Relaxed structures from a DFT study of the C40 TaSi2(0001) / 6.7 F atoms per nm² / C40 TaSi2(0001) junction

They can include metastable forms and reference structures, such as a clean host or a free molecule. Learned potentials proposed many of the starting structures, and made any amorphous part.

One of the parted halves (F2Si34Ta17), relaxed in r2SCAN with the first 18 atoms held:
53
Lattice="8.2734 0 0 -4.1367 7.1649 0 0 0 36" pbc="T T F"
Si 0.758 1.194 6.5
Si 3.379 1.194 6.5
Ta 6.205 1.194 6.5
Si -0.758 3.582 6.5
Ta 2.068 3.582 6.5
Si 4.894 3.582 6.5
Ta -2.068 5.971 6.5
Si 0.758 5.971 6.5
Si 3.379 5.971 6.5
Ta 4.137 0 8.686
Si 1.413 0.059 8.686
Si 2.724 2.329 8.686
Ta 0 2.388 8.686
Si 5.55 2.447 8.686
Si -1.413 4.718 8.686
Si 1.413 4.836 8.686
Ta 4.137 4.777 8.686
Si 2.724 7.106 8.686
Si 2.73 0.055 10.868
Si 1.403 2.331 10.877
Ta 4.14 2.398 10.872
Si 6.858 2.433 10.891
Si 5.549 4.711 10.874
Ta -0.002 4.773 10.87
Si 2.725 4.846 10.878
Si 1.413 7.119 10.89
Ta 4.132 7.159 10.879
Ta 2.069 3.588 13.038
Ta -2.064 5.972 13.027
Si 0.769 1.174 13.087
Si 3.372 1.207 13.051
Ta 6.208 1.189 13.121
Si -0.755 3.605 13.088
Si 4.887 3.606 13.094
Si 0.77 5.939 13.075
Si 3.382 5.963 13.111
Ta 4.121 0.014 15.175
Ta -0.005 2.332 15.222
Si 2.698 2.347 15.238
Si 5.629 2.531 15.312
Si -1.322 4.779 15.286
Si 1.302 4.751 15.323
Ta 4.137 4.781 15.3
Si -2.7 7.146 15.318
Si 2.648 7.041 15.403
Ta 4.124 2.501 17.299
Si 2.778 0.198 17.44
Si 1.536 2.386 17.409
Ta 0.007 0.123 17.532
Si 5.359 0.119 17.499
Si 6.694 2.171 17.533
F 4.149 4.65 17.469
F 4.127 6.815 19.36

One of the parted halves (F2Si30Ta15), relaxed in r2SCAN with the first 18 atoms held:
47
Lattice="8.2734 0 0 -4.1367 7.1649 0 0 0 36" pbc="T T F"
Si 1.376 0.077 26.264
Ta 4.099 0.136 26.264
Si 6.823 0.195 26.264
Ta -0.037 2.525 26.264
Si 5.512 2.465 26.264
Si 2.686 2.584 26.264
Si 1.376 4.854 26.264
Ta 4.099 4.913 26.264
Si -1.45 4.972 26.264
Ta 2.031 1.33 28.45
Si 4.857 1.33 28.45
Si 7.478 1.33 28.45
Ta -2.106 3.719 28.45
Si 0.72 3.719 28.45
Si 3.342 3.719 28.45
Si -3.416 6.107 28.45
Si -0.795 6.107 28.45
Ta 2.031 6.107 28.45
F 4.082 0.15 17.565
F 4.123 4.903 17.564
Ta 4.062 0.166 19.437
Ta 4.139 4.887 19.436
Si 1.314 0.206 19.646
Si 2.688 2.523 19.649
Si -1.385 4.841 19.644
Si 6.862 0.097 19.687
Si 5.512 2.526 19.652
Si 1.344 4.951 19.682
Ta -0.036 2.523 19.845
Si 4.838 1.312 21.84
Si 3.362 3.738 21.84
Si -3.421 6.081 21.828
Si -0.788 6.134 21.826
Ta 2.015 1.333 21.91
Si 7.453 1.32 21.883
Ta -2.088 3.718 21.91
Si 0.746 3.729 21.881
Ta 2.031 6.107 21.944
Ta -0.035 0.125 24.064
Si 2.685 0.078 24.077
Si 5.51 0.203 24.086
Ta 4.099 2.524 24.069
Si 6.819 2.461 24.084
Si 1.38 2.588 24.085
Si 2.69 4.846 24.086
Ta -0.039 4.924 24.063
Si -2.76 4.97 24.078
